Relaxed crystal structures

CdIn2Ga2P4Se (R3m), relaxed in r2SCAN+rVV10:
{"group": "R3m", "cell": {"a": 4.034, "c": 50.504}, "sites": [["Cd", "3a", 0, 0, 0], ["Ga", "3a", 0, 0, 0.193], ["In", "3a", 0, 0, 0.4007], ["In", "3a", 0, 0, 0.5909], ["Ga", "3a", 0, 0, 0.7987], ["P", "3a", 0, 0, 0.0491], ["P", "3a", 0, 0, 0.2398], ["P", "3a", 0, 0, 0.4514], ["P", "3a", 0, 0, 0.8457], ["Se", "3a", 0, 0, 0.6423]]}
